Relaxed structures from a DFT study of interstitial H in amorphous In-Ga oxide (In:Ga = 1:5)

They can include metastable forms and reference structures, such as a clean host or a free molecule. Learned potentials proposed many of the starting structures, and made any amorphous part.

A periodic cell (Ga60HIn12O108, charge +1), relaxed in r2SCAN:
181
Lattice="12.9607 0 0 0 12.9607 0 0 0 12.9607" pbc="T T T"
O 12.946 2.269 0.176
O 4.932 11.778 0.155
Ga 5.468 0.945 0.336
O 3.178 5.016 0.262
Ga 11.999 3.866 0.397
O 10.623 9.904 0.476
Ga 4.458 6.247 0.809
O 5.241 2.857 0.947
O 10.868 6.771 0.924
O 7.898 10.798 0.92
Ga 3.125 12.245 0.893
Ga 8.584 12.691 0.943
O 0.538 4.954 1.01
O 7.886 7.257 1.095
O 3.479 7.769 1.119
Ga 11.574 11.862 1.102
Ga 9.409 2.975 1.237
O 7.957 4.136 1.3
In 12.124 8.632 1.297
O 5.633 9.345 1.331
O 2.512 2.724 1.416
O 1.042 7.898 1.354
Ga 6.175 11.171 1.565
O 6.847 0.03 1.793
O 4.301 0.509 1.797
Ga 0.539 1.495 1.774
O 2.662 10.58 1.759
O 8.888 1.411 1.899
O 1.635 12.949 1.869
O 10.841 3.993 2.004
O 12.647 10.623 1.977
Ga 6.282 3.834 2.107
O 11.98 0.485 2.18
Ga 1.65 4.174 2.204
O 5.47 5.485 2.166
O 9.966 11.877 2.175
Ga 4.101 9.486 2.31
In 9.397 9.882 2.276
Ga 10.552 5.816 2.432
Ga 3.657 1.991 2.648
Ga 1.169 11.341 2.721
Ga 2.047 7.338 2.805
Ga 7.762 7.316 2.906
O 0.536 2.92 3.073
O 2.561 5.521 3.075
O 10.929 8.506 3.087
O 5.075 11.044 3.099
Ga 7.498 1.058 3.261
H 5.78 6.267 3.331
O 7.851 9.102 3.4
O 9.034 6.124 3.504
O 6.847 2.815 3.559
O 3.433 8.388 3.596
O 11.846 5.771 3.713
In 10.781 0.113 3.818
O 4.284 3.303 3.836
O 6.266 6.929 3.973
O 3.245 0.932 4.171
O 0.818 7.602 4.15
Ga 4.588 12.482 4.178
In 11.92 3.657 4.257
O 8.865 0.667 4.398
Ga 11.822 7.535 4.464
O 0.822 11.418 4.515
Ga 3.596 4.967 4.551
O 6.202 0.362 4.671
O 9.926 3.808 4.935
Ga 7.108 9.475 5.08
O 10.847 11.413 5.147
O 11.459 1.592 5.178
Ga 5.918 3.036 5.192
Ga 9.504 5.53 5.268
Ga 3.917 8.293 5.37
Ga 3.092 2.172 5.589
O 5.397 4.857 5.56
Ga 12.436 10.581 5.578
O 7.855 11.013 5.644
O 3.811 11.644 5.579
O 2.482 3.935 5.68
O 3.49 6.495 5.668
O 5.379 9.342 5.718
Ga 6.618 6.486 5.774
In 9.261 2 5.94
O 10.661 6.811 5.878
Ga 1.209 7.897 5.949
O 7.816 7.972 5.92
O 12.418 8.767 5.856
O 12.745 3.766 6.212
In 1.948 12.187 6.23
Ga 7.035 12.604 6.206
O 4.762 2.181 6.418
O 7.346 2.738 6.446
O 8.013 5.437 6.394
O 2.563 9.021 6.386
Ga 9.576 11.479 6.562
O 2.025 1.241 6.727
O 0.609 6.405 6.845
Ga 12.064 2.197 6.867
O 8.643 0.117 6.979
Ga 1.286 4.656 7.015
O 0.348 11.112 7.113
Ga 4.425 5.544 7.226
O 5.615 6.949 7.273
O 9.732 9.683 7.257
In 4.451 10.606 7.304
Ga 8.637 8.274 7.522
O 10.393 2.463 7.62
Ga 7.462 4.151 7.622
O 5.891 12.176 7.63
In 11.669 6.97 7.713
O 12.839 1.006 7.992
O 10.872 11.725 7.997
O 2.916 5.152 8.142
O 2.739 11.47 8.147
Ga 4.996 2.529 8.227
O 5.686 4.283 8.252
Ga 1.582 1.707 8.524
O 9.604 7.058 8.528
O 0.962 3.562 8.588
Ga 1.303 10.412 8.562
O 7.397 8.997 8.721
Ga 10.809 10.049 8.733
O 12.097 8.787 8.752
Ga 5.905 7.829 8.915
O 4.668 9.269 8.873
O 3.354 2.399 9.007
O 8.743 4.243 8.953
Ga 12.119 12.628 8.97
O 1.776 8.788 9.306
O 6.139 1.639 9.376
Ga 9.961 2.787 9.359
Ga 6.132 12.735 9.38
O 12.421 6.07 9.459
Ga 2.804 4.094 9.677
Ga 8.704 5.967 9.699
O 6.94 6.44 9.791
O 0.188 11.29 9.85
O 4.469 6.904 9.89
Ga 3.434 8.431 10.003
O 7.695 11.926 10.021
O 1.533 0.815 10.117
Ga 12.776 4.351 10.071
O 10.901 0.354 10.157
O 11.559 2.991 10.206
O 8.717 1.777 10.273
Ga 7.806 10.002 10.252
O 9.837 10.378 10.289
O 4.58 12.267 10.331
In 0.189 7.952 10.416
Ga 5.525 5.489 10.692
Ga 9.144 12.917 10.66
Ga 3.107 0.434 10.879
Ga 7.069 2.377 10.922
O 4.214 4.178 10.933
O 1.488 4.26 10.988
O 6.176 9.852 11.222
O 6.855 4.153 11.334
O 9.284 5.797 11.441
O 11.37 7.996 11.528
O 8.42 8.672 11.534
Ga 4.642 10.813 11.527
O 3.48 9.345 11.645
O 1.702 7.098 11.671
Ga 0.72 11.348 11.668
Ga 10.109 9.313 11.785
In 11.52 1.329 11.88
O 12.189 5.078 11.899
O 3.925 1.529 12.131
Ga 10.896 6.332 12.094
O 2.434 12.041 12.09
O 6.869 1.065 12.166
O 0.676 9.566 12.15
Ga 1.455 5.442 12.418
O 5.779 6.489 12.417
O 9.652 12.869 12.441
O 12.406 12.376 12.509
O 10.386 2.958 12.669
Ga 3.822 3.317 12.675
In 7.699 5.516 12.769
In 6.765 8.565 12.789
Ga 2.14 8.546 12.85

A periodic cell (Ga60HIn12O108, charge +1), relaxed in HSE06:
181
Lattice="12.9607 0 0 0 12.9607 0 0 0 12.9607" pbc="T T T"
O 12.89 2.242 0.203
O 3.192 4.959 0.239
O 4.928 11.788 0.155
Ga 5.46 0.963 0.335
Ga 11.972 3.852 0.384
O 10.622 9.856 0.504
Ga 4.44 6.221 0.808
O 5.208 2.879 0.921
O 10.879 6.79 0.931
Ga 3.121 12.247 0.906
O 0.532 4.935 0.986
O 7.919 10.845 0.98
Ga 8.608 12.695 0.968
O 7.848 7.224 1.087
O 3.483 7.753 1.089
Ga 9.381 2.978 1.224
Ga 11.641 11.885 1.171
O 7.906 4.106 1.286
In 12.127 8.626 1.337
O 5.641 9.37 1.313
O 1.047 7.916 1.363
O 2.381 2.66 1.529
Ga 6.18 11.2 1.557
O 6.842 0.069 1.782
O 4.288 0.534 1.771
Ga 0.584 1.524 1.799
O 2.677 10.581 1.769
O 8.913 1.408 1.913
O 1.637 12.93 1.888
O 10.799 4.022 1.955
O 12.678 10.604 1.996
Ga 6.235 3.828 2.122
Ga 1.583 4.173 2.241
O 5.461 5.495 2.166
O 10.014 11.882 2.184
O 12.04 0.474 2.25
Ga 4.116 9.498 2.3
In 9.415 9.9 2.286
Ga 10.558 5.82 2.426
Ga 3.644 1.996 2.651
Ga 1.192 11.332 2.744
Ga 2.048 7.34 2.804
Ga 7.775 7.315 2.894
O 0.441 2.96 3.102
O 2.542 5.516 3.057
O 10.938 8.515 3.108
O 5.077 11.066 3.083
Ga 7.508 1.06 3.263
H 5.793 6.278 3.331
O 7.882 9.092 3.4
O 9.047 6.134 3.502
O 6.841 2.803 3.553
O 3.445 8.384 3.568
O 11.832 5.768 3.722
In 10.792 0.127 3.843
O 4.32 3.331 3.781
O 6.289 6.924 3.967
O 3.29 0.944 4.184
O 0.82 7.584 4.15
Ga 4.61 12.481 4.195
In 11.896 3.675 4.309
O 8.877 0.677 4.398
Ga 3.597 4.951 4.519
Ga 11.824 7.533 4.473
O 0.847 11.399 4.534
O 6.228 0.335 4.679
O 9.919 3.818 4.952
Ga 7.129 9.466 5.076
O 11.434 1.598 5.213
Ga 5.932 3.045 5.188
O 10.871 11.428 5.166
Ga 9.509 5.546 5.265
Ga 3.928 8.283 5.343
O 5.411 4.853 5.547
Ga 3.096 2.154 5.611
O 3.518 6.48 5.624
Ga 12.449 10.581 5.588
O 3.817 11.64 5.579
O 2.49 3.915 5.655
O 5.388 9.336 5.689
O 7.876 10.997 5.651
Ga 6.626 6.49 5.77
O 12.433 8.769 5.848
In 9.259 1.997 5.946
O 10.68 6.803 5.89
Ga 1.21 7.892 5.943
O 7.82 7.975 5.937
O 12.747 3.757 6.236
In 1.96 12.163 6.242
Ga 7.054 12.579 6.21
O 4.775 2.188 6.403
O 7.358 2.749 6.44
O 8.018 5.444 6.383
O 2.581 8.989 6.365
Ga 9.598 11.474 6.574
O 2.027 1.212 6.727
O 0.608 6.402 6.836
Ga 12.048 2.197 6.891
O 8.658 0.106 6.971
Ga 1.293 4.657 6.998
O 0.36 11.107 7.122
Ga 4.434 5.536 7.186
O 5.612 6.948 7.257
O 9.738 9.686 7.276
In 4.462 10.597 7.285
Ga 8.644 8.28 7.536
O 10.376 2.469 7.626
Ga 7.472 4.163 7.61
O 5.904 12.155 7.629
In 11.678 6.973 7.722
O 12.835 1.016 8.011
O 10.885 11.716 8.019
O 2.922 5.167 8.099
O 2.751 11.44 8.134
Ga 5.005 2.538 8.212
O 5.696 4.284 8.222
Ga 1.59 1.706 8.516
O 9.606 7.053 8.527
O 0.983 3.569 8.584
Ga 1.3 10.424 8.583
O 7.406 8.989 8.741
O 12.098 8.782 8.76
O 4.678 9.275 8.848
Ga 10.811 10.043 8.754
Ga 5.905 7.833 8.893
O 3.355 2.429 8.96
O 8.738 4.256 8.954
Ga 12.11 12.642 8.992
O 1.772 8.797 9.317
O 6.125 1.628 9.36
Ga 9.953 2.804 9.361
Ga 6.123 12.724 9.378
O 12.437 6.071 9.45
Ga 2.772 4.105 9.623
Ga 8.706 5.974 9.706
O 6.941 6.444 9.771
O 4.476 6.936 9.885
O 0.195 11.313 9.864
Ga 3.442 8.461 9.985
O 7.687 11.923 10.031
O 1.568 0.81 10.095
Ga 12.763 4.356 10.077
O 10.888 0.354 10.178
O 8.699 1.788 10.248
O 11.551 3 10.194
Ga 7.807 9.997 10.274
O 9.829 10.348 10.302
O 4.579 12.258 10.341
In 0.188 7.943 10.42
Ga 5.528 5.519 10.665
Ga 9.117 12.94 10.662
Ga 3.108 0.418 10.892
Ga 7.055 2.383 10.896
O 4.213 4.213 10.855
O 1.484 4.271 10.967
O 6.171 9.842 11.234
O 6.823 4.153 11.324
O 9.26 5.814 11.458
O 11.353 7.982 11.498
Ga 4.65 10.81 11.541
O 8.403 8.695 11.579
O 3.474 9.355 11.633
O 1.678 7.081 11.687
Ga 0.711 11.344 11.687
Ga 10.106 9.298 11.807
In 11.474 1.302 11.915
O 12.153 5.065 11.895
O 6.835 1.09 12.143
O 3.919 1.555 12.107
Ga 10.883 6.336 12.107
O 0.685 9.559 12.136
O 2.418 12.056 12.11
Ga 1.468 5.415 12.416
O 5.765 6.47 12.412
O 9.617 12.901 12.435
Ga 3.916 3.352 12.545
O 12.383 12.356 12.53
O 10.354 2.94 12.657
In 7.677 5.489 12.768
Ga 2.136 8.531 12.84
In 6.727 8.522 12.78

A periodic cell (Ga60HIn12O108, charge -1), relaxed in r2SCAN:
181
Lattice="12.9607 0 0 0 12.9607 0 0 0 12.9607" pbc="T T T"
O 0.29 2.313 0.022
In 7.528 5.532 0.035
O 3.497 4.884 0.164
O 4.942 11.805 0.163
Ga 5.471 0.916 0.364
O 10.593 9.905 0.474
Ga 12.053 3.791 0.6
Ga 4.505 6.268 0.885
O 7.806 10.706 0.917
Ga 3.074 12.266 0.881
O 0.682 5.019 1.002
O 10.766 7.054 0.995
Ga 11.411 11.824 0.96
Ga 8.549 12.65 0.992
O 5.161 2.83 1.076
Ga 9.353 2.942 1.125
O 3.467 7.753 1.116
O 7.765 3.895 1.219
O 7.882 7.348 1.174
O 1.051 8.042 1.401
In 12.1 8.673 1.426
O 5.554 9.341 1.365
O 10.38 4.474 1.481
Ga 6.125 11.162 1.604
O 4.18 0.589 1.69
Ga 0.492 1.527 1.714
O 2.589 10.578 1.657
O 8.903 1.379 1.914
O 12.565 10.657 1.927
O 1.593 12.949 1.853
O 6.827 12.957 1.863
O 5.89 5.675 1.988
O 11.964 0.374 2.08
O 2.039 2.687 2.22
O 9.866 11.791 2.216
Ga 6.188 3.832 2.303
Ga 4.017 9.552 2.316
In 9.293 9.769 2.297
O 12.463 3.045 2.426
Ga 10.157 6.039 2.402
Ga 3.73 2.174 2.541
Ga 1.341 4.351 2.576
Ga 1.084 11.368 2.647
Ga 2.087 7.349 2.772
O 2.84 5.623 2.872
Ga 7.186 7.211 2.908
O 4.951 11.128 3.072
O 10.906 8.581 3.215
Ga 7.557 1.048 3.299
O 7.696 9.043 3.375
O 4.587 3.557 3.562
O 8.668 6.17 3.567
O 3.313 8.524 3.62
O 6.989 2.801 3.691
O 11.384 5.81 3.75
In 10.806 0.098 3.752
H 0.746 4.645 3.999
O 3.513 1.128 4.143
O 0.791 7.351 4.115
Ga 4.617 12.553 4.209
In 11.861 3.724 4.287
O 5.921 7.246 4.272
O 8.925 0.638 4.425
Ga 3.736 5.03 4.435
Ga 11.796 7.505 4.51
O 0.818 11.392 4.468
O 6.283 0.296 4.699
O 9.893 3.822 4.997
Ga 7.128 9.424 5.093
O 10.885 11.416 5.14
O 11.467 1.579 5.189
Ga 9.501 5.589 5.219
Ga 6.069 3.077 5.297
Ga 4.125 8.22 5.272
Ga 12.441 10.514 5.505
Ga 3.186 2.151 5.642
O 2.616 3.905 5.552
O 5.475 4.863 5.595
O 3.479 6.473 5.616
O 3.766 11.775 5.593
O 5.398 9.485 5.737
O 7.932 10.957 5.666
Ga 6.674 6.542 5.796
O 12.541 8.714 5.814
Ga 1.36 7.786 5.858
In 9.292 1.973 5.964
O 10.647 6.841 5.979
O 7.883 8.001 6.01
O 12.797 3.717 6.198
In 1.875 12.165 6.232
Ga 7.089 12.53 6.222
O 2.694 8.927 6.328
O 4.855 2.212 6.454
O 8.057 5.485 6.457
O 7.437 2.759 6.577
Ga 9.626 11.448 6.554
O 2.058 1.225 6.707
O 0.652 6.357 6.812
Ga 12.071 2.18 6.873
Ga 1.364 4.615 6.924
O 8.68 0.087 6.996
O 0.293 11.062 7.072
Ga 4.475 5.549 7.169
O 5.593 7.017 7.257
O 9.848 9.642 7.263
In 4.393 10.625 7.25
Ga 8.743 8.248 7.577
O 5.91 12.164 7.628
O 10.412 2.457 7.666
Ga 7.544 4.219 7.699
In 11.763 6.985 7.741
O 12.873 0.968 7.964
O 2.955 5.128 8.029
O 10.854 11.734 8.034
O 2.659 11.415 8.124
O 5.749 4.315 8.25
Ga 5.067 2.575 8.283
Ga 1.609 1.69 8.506
O 1.072 3.53 8.53
Ga 1.22 10.326 8.522
O 9.679 7.064 8.656
O 7.472 9.013 8.742
O 12.205 8.817 8.774
Ga 10.874 10.046 8.756
Ga 5.931 7.928 8.859
O 4.737 9.416 8.894
O 3.415 2.339 9.03
Ga 12.112 12.632 8.968
O 8.762 4.258 9.105
O 1.793 8.758 9.314
O 6.213 1.637 9.411
Ga 9.991 2.781 9.412
Ga 6.189 12.721 9.362
O 12.509 6.088 9.482
Ga 2.701 4.086 9.557
O 6.952 6.428 9.741
Ga 8.737 6.02 9.838
O 4.486 7.063 9.823
O 0.201 11.308 9.816
Ga 3.472 8.579 9.983
O 7.771 11.963 10.04
O 1.537 0.872 10.144
O 10.941 0.395 10.185
O 11.643 2.992 10.158
Ga 12.711 4.457 10.29
Ga 7.862 10.032 10.271
O 9.899 10.348 10.304
O 4.615 12.316 10.313
O 8.774 1.804 10.413
In 0.232 7.908 10.505
O 4.193 4.376 10.637
Ga 5.473 5.7 10.645
Ga 3.172 0.554 10.849
Ga 9.221 12.925 10.783
Ga 7.084 2.309 11.001
O 1.487 4.325 10.972
O 6.223 9.922 11.24
O 11.322 7.87 11.474
O 8.44 8.667 11.524
Ga 4.675 10.872 11.521
O 6.449 3.965 11.621
O 9.14 5.757 11.623
Ga 0.782 11.351 11.623
O 3.495 9.421 11.651
In 11.902 1.367 11.755
O 1.763 7.05 11.762
Ga 10.153 9.25 11.786
O 4.143 1.669 11.983
O 12.019 4.992 12.016
O 2.472 12.136 12.049
O 0.718 9.557 12.058
O 6.954 1.019 12.283
Ga 4.518 3.487 12.287
Ga 10.797 6.288 12.288
O 5.765 6.589 12.366
Ga 1.753 5.338 12.499
O 12.447 12.339 12.452
O 9.671 12.594 12.528
O 10.611 2.6 12.825
Ga 2.151 8.558 12.864
In 6.843 8.702 12.853

A periodic cell (Ga60HIn12O108, charge -1), relaxed in HSE06:
181
Lattice="12.9607 0 0 0 12.9607 0 0 0 12.9607" pbc="T T T"
O 0.232 2.282 0.026
In 7.51 5.534 0.03
O 3.494 4.889 0.146
O 4.934 11.808 0.162
Ga 5.456 0.932 0.344
O 10.61 9.902 0.499
Ga 12.036 3.782 0.603
Ga 4.498 6.271 0.877
O 7.815 10.71 0.948
Ga 3.068 12.268 0.887
O 0.68 4.99 0.979
O 10.771 7.043 1.003
Ga 11.449 11.801 1.013
Ga 8.559 12.652 0.998
O 5.153 2.83 1.056
Ga 9.33 2.954 1.143
O 3.466 7.76 1.098
O 7.753 3.912 1.219
O 7.862 7.333 1.172
O 1.048 8.036 1.399
In 12.102 8.659 1.447
O 5.554 9.363 1.358
O 10.383 4.456 1.517
Ga 6.122 11.182 1.6
O 4.173 0.599 1.666
Ga 0.487 1.524 1.721
O 2.597 10.594 1.682
O 6.833 0.002 1.857
O 8.894 1.383 1.914
O 1.589 12.949 1.858
O 5.868 5.671 1.984
O 12.589 10.635 1.961
O 11.978 0.357 2.121
O 2.031 2.68 2.215
O 9.883 11.797 2.219
Ga 6.162 3.834 2.29
Ga 4.023 9.561 2.313
In 9.307 9.787 2.317
O 12.463 3.04 2.435
Ga 10.173 6.031 2.411
Ga 3.722 2.171 2.532
Ga 1.334 4.344 2.561
Ga 1.099 11.374 2.668
Ga 2.08 7.356 2.776
O 2.816 5.628 2.866
Ga 7.214 7.209 2.915
O 4.953 11.139 3.066
O 10.905 8.58 3.215
Ga 7.556 1.048 3.298
O 7.727 9.038 3.383
O 4.565 3.566 3.53
O 8.69 6.173 3.569
O 3.328 8.514 3.604
O 6.955 2.79 3.675
In 10.807 0.103 3.775
O 11.388 5.816 3.767
H 0.747 4.652 3.99
O 3.538 1.127 4.137
O 0.785 7.364 4.118
Ga 4.634 12.551 4.216
In 11.866 3.727 4.286
O 5.958 7.248 4.27
O 8.934 0.664 4.418
Ga 3.728 5.023 4.414
Ga 11.792 7.514 4.519
O 0.836 11.406 4.484
O 6.304 0.272 4.699
O 9.912 3.827 5.005
Ga 7.135 9.408 5.096
O 11.464 1.58 5.199
Ga 9.516 5.591 5.221
O 10.899 11.422 5.151
Ga 6.088 3.083 5.299
Ga 4.112 8.218 5.266
O 2.625 3.902 5.549
Ga 12.461 10.535 5.519
Ga 3.197 2.15 5.633
O 5.483 4.854 5.576
O 3.508 6.462 5.595
O 3.781 11.767 5.592
O 5.399 9.468 5.73
O 7.942 10.941 5.669
Ga 6.678 6.542 5.799
O 12.538 8.735 5.803
Ga 1.332 7.797 5.863
In 9.307 1.976 5.964
O 10.661 6.838 5.992
O 7.882 8.002 6.034
O 12.808 3.709 6.181
In 1.902 12.162 6.236
Ga 7.109 12.515 6.219
O 2.688 8.909 6.314
O 4.869 2.206 6.433
O 8.06 5.479 6.438
O 7.457 2.762 6.565
Ga 9.639 11.44 6.562
O 2.07 1.215 6.69
O 0.64 6.361 6.815
Ga 12.077 2.188 6.874
Ga 1.366 4.62 6.915
O 8.699 0.078 6.979
Ga 4.476 5.536 7.141
O 0.327 11.066 7.077
In 4.42 10.624 7.24
O 5.598 6.997 7.26
O 9.835 9.651 7.291
Ga 8.739 8.253 7.597
O 5.928 12.152 7.624
O 10.418 2.461 7.663
Ga 7.549 4.223 7.684
In 11.752 6.967 7.761
O 12.879 0.981 7.967
O 2.955 5.148 8.012
O 10.886 11.723 8.033
O 2.692 11.409 8.11
O 5.755 4.303 8.217
Ga 5.074 2.573 8.261
Ga 1.63 1.699 8.486
O 1.077 3.531 8.508
Ga 1.246 10.36 8.54
O 9.662 7.048 8.656
O 12.182 8.791 8.785
O 7.471 8.994 8.772
Ga 10.881 10.045 8.767
Ga 5.924 7.917 8.855
O 4.741 9.411 8.874
O 3.418 2.384 8.983
Ga 12.116 12.65 8.974
O 8.759 4.263 9.093
O 1.784 8.781 9.321
O 6.197 1.622 9.398
Ga 9.985 2.79 9.404
Ga 6.181 12.71 9.359
Ga 2.697 4.102 9.535
O 12.493 6.082 9.495
O 6.936 6.416 9.744
Ga 8.718 6.013 9.84
O 4.481 7.085 9.832
O 0.207 11.324 9.823
Ga 3.47 8.599 9.969
O 7.762 11.952 10.033
O 1.589 0.849 10.096
O 10.929 0.386 10.192
O 11.62 2.993 10.173
Ga 12.689 4.453 10.314
Ga 7.866 10.025 10.286
O 9.902 10.337 10.309
O 4.62 12.297 10.323
O 8.756 1.808 10.386
In 0.226 7.909 10.5
O 4.182 4.395 10.628
Ga 5.451 5.721 10.654
Ga 9.192 12.936 10.77
Ga 3.179 0.527 10.861
Ga 7.066 2.304 10.984
O 1.477 4.332 10.954
O 6.233 9.914 11.261
O 11.328 7.88 11.492
Ga 4.69 10.858 11.535
O 6.434 3.951 11.613
O 9.123 5.778 11.628
O 8.452 8.695 11.561
O 3.487 9.432 11.637
Ga 0.769 11.353 11.636
In 11.811 1.341 11.802
O 1.738 7.045 11.76
Ga 10.168 9.265 11.803
O 4.139 1.675 11.963
O 11.987 4.987 12.026
O 0.725 9.558 12.053
O 2.449 12.147 12.066
O 6.931 1.018 12.261
Ga 4.518 3.492 12.268
Ga 10.786 6.3 12.288
O 5.762 6.58 12.367
Ga 1.752 5.33 12.486
O 12.42 12.321 12.472
O 9.638 12.623 12.51
O 10.569 2.618 12.831
Ga 2.145 8.545 12.852
In 6.865 8.721 12.882

A periodic cell (Ga60HIn12O108, charge +1), relaxed in r2SCAN:
181
Lattice="12.9607 0 0 0 12.9607 0 0 0 12.9607" pbc="T T T"
O 12.886 2.274 0.238
O 4.907 11.716 0.155
Ga 5.451 1.038 0.277
O 3.245 5.019 0.261
Ga 11.96 3.887 0.438
O 10.636 9.863 0.51
Ga 4.499 6.305 0.759
O 5.225 2.926 0.872
O 7.874 10.804 0.93
Ga 3.122 12.242 0.894
O 0.541 4.967 1.023
O 10.834 6.787 0.971
Ga 8.623 12.669 0.992
O 7.871 7.256 1.148
O 3.561 7.848 1.066
Ga 11.607 11.823 1.166
Ga 9.357 2.969 1.261
O 7.866 4.065 1.337
O 1.07 7.903 1.363
In 12.12 8.584 1.367
O 2.365 2.683 1.491
O 5.777 9.308 1.543
Ga 6.144 11.264 1.555
O 4.297 0.574 1.686
O 2.645 10.546 1.694
O 6.871 0.069 1.799
Ga 0.582 1.514 1.816
O 1.663 12.928 1.926
O 8.973 1.375 1.973
O 10.758 4.044 2.009
O 5.758 5.64 2.01
O 12.669 10.566 2.015
O 12.036 0.437 2.234
Ga 6.136 3.813 2.231
O 9.977 11.818 2.199
Ga 1.596 4.183 2.27
Ga 4.086 9.481 2.286
In 9.365 9.797 2.258
Ga 10.345 5.852 2.455
Ga 3.696 2.07 2.563
H 6.887 9.282 2.717
Ga 1.188 11.312 2.738
Ga 7.18 6.775 2.792
Ga 2.012 7.342 2.844
O 2.588 5.551 3.029
O 4.984 11.131 3.05
O 0.434 2.966 3.108
O 10.873 8.514 3.135
Ga 7.533 1.038 3.303
O 7.66 9.26 3.359
O 4.483 3.53 3.467
O 8.792 6.066 3.518
O 6.912 2.792 3.629
O 3.349 8.451 3.593
In 10.775 0.112 3.83
O 11.636 5.796 3.751
O 3.392 1.089 4.134
O 6.108 7.259 4.18
O 0.751 7.527 4.156
Ga 4.595 12.526 4.213
In 11.83 3.682 4.264
O 8.872 0.628 4.463
Ga 3.707 4.998 4.469
Ga 11.759 7.531 4.514
O 0.825 11.386 4.532
O 6.24 0.316 4.694
O 9.876 3.816 5.002
O 11.428 1.603 5.201
Ga 7.074 9.435 5.152
O 10.85 11.423 5.177
Ga 6.048 3.067 5.269
Ga 9.458 5.557 5.27
Ga 3.988 8.264 5.325
O 2.551 3.922 5.547
O 5.428 4.847 5.541
Ga 3.112 2.165 5.628
O 3.494 6.483 5.62
Ga 12.418 10.558 5.578
O 3.764 11.746 5.602
O 5.338 9.441 5.748
O 7.878 10.967 5.714
Ga 6.658 6.584 5.78
O 10.613 6.828 5.933
Ga 1.235 7.884 5.929
O 12.426 8.748 5.874
In 9.272 1.975 5.999
O 7.901 8.03 5.995
O 12.793 3.757 6.177
Ga 7.052 12.557 6.233
In 1.885 12.178 6.272
O 4.803 2.218 6.396
O 7.994 5.484 6.434
O 2.605 8.985 6.354
O 7.393 2.763 6.554
Ga 9.594 11.482 6.604
O 2.028 1.241 6.722
O 0.614 6.399 6.829
Ga 12.079 2.216 6.863
Ga 1.323 4.66 6.946
O 8.637 0.109 7.032
O 0.302 11.086 7.129
Ga 4.449 5.57 7.168
O 5.589 7.016 7.242
O 9.819 9.702 7.305
In 4.399 10.63 7.301
Ga 8.709 8.314 7.588
O 5.868 12.184 7.637
O 10.427 2.484 7.652
Ga 7.493 4.218 7.685
In 11.701 7.008 7.733
O 12.857 1.016 7.979
O 2.929 5.145 8.05
O 10.865 11.787 8.054
Ga 5.018 2.568 8.221
O 2.682 11.449 8.166
O 5.696 4.326 8.256
Ga 1.587 1.73 8.519
O 0.989 3.591 8.578
O 9.665 7.106 8.61
Ga 1.242 10.38 8.584
O 7.428 9.036 8.747
O 12.154 8.831 8.787
Ga 10.869 10.105 8.785
Ga 5.92 7.884 8.88
O 4.699 9.342 8.905
O 3.362 2.425 8.967
O 8.787 4.284 8.999
Ga 12.124 12.688 9.013
O 1.783 8.768 9.305
O 6.141 1.654 9.364
Ga 9.991 2.812 9.388
Ga 6.136 12.748 9.374
O 12.458 6.09 9.47
Ga 2.761 4.125 9.607
Ga 8.737 6.009 9.749
O 6.964 6.458 9.707
O 4.482 6.942 9.829
O 0.168 11.315 9.872
Ga 3.45 8.46 9.983
O 7.696 11.941 10.034
O 1.532 0.835 10.103
Ga 12.774 4.377 10.107
O 10.909 0.393 10.206
O 11.584 3.006 10.235
O 8.722 1.796 10.261
Ga 7.828 10.023 10.286
O 9.863 10.404 10.328
O 4.582 12.289 10.335
In 0.21 7.941 10.455
Ga 5.551 5.542 10.607
Ga 9.142 12.938 10.669
O 4.209 4.262 10.824
Ga 3.098 0.449 10.868
Ga 7.079 2.399 10.893
O 1.502 4.29 10.993
O 6.814 4.166 11.313
O 6.2 9.863 11.267
O 9.237 5.815 11.51
O 11.376 7.978 11.544
Ga 4.65 10.815 11.493
O 8.443 8.689 11.561
O 3.478 9.371 11.623
O 1.727 7.101 11.71
Ga 0.712 11.361 11.686
Ga 10.14 9.314 11.801
O 12.158 5.088 11.928
In 11.478 1.32 11.964
O 3.937 1.609 12.048
O 6.86 1.085 12.134
Ga 10.863 6.337 12.144
O 0.69 9.573 12.137
O 2.415 12.093 12.097
O 5.791 6.544 12.341
Ga 3.925 3.412 12.504
Ga 1.485 5.443 12.451
O 9.627 12.892 12.456
O 12.389 12.354 12.554
O 10.34 2.969 12.691
In 7.63 5.468 12.815
In 6.797 8.59 12.824
Ga 2.154 8.582 12.857
